Relaxed crystal structures

La6RuBi2 (P-62m), relaxed in r2SCAN+rVV10:
{"group": "P-62m", "cell": {"a": 8.818, "c": 4.255}, "sites": [["La", "3f", 0.4061, 0, 0], ["La", "3g", 0.7684, 0, 0.5], ["Ru", "1a", 0, 0, 0], ["Bi", "2d", "1/3", "2/3", 0.5]]}

Ce2ZnBi4 (P-4m2), relaxed in r2SCAN+rVV10:
{"group": "P-4m2", "cell": {"a": 4.557, "c": 9.95}, "sites": [["Ce", "2g", 0, 0.5, 0.24], ["Zn", "1a", 0, 0, 0], ["Bi", "1c", 0.5, 0.5, 0.5], ["Bi", "1d", 0, 0, 0.5], ["Bi", "2g", 0, 0.5, 0.8441]]}
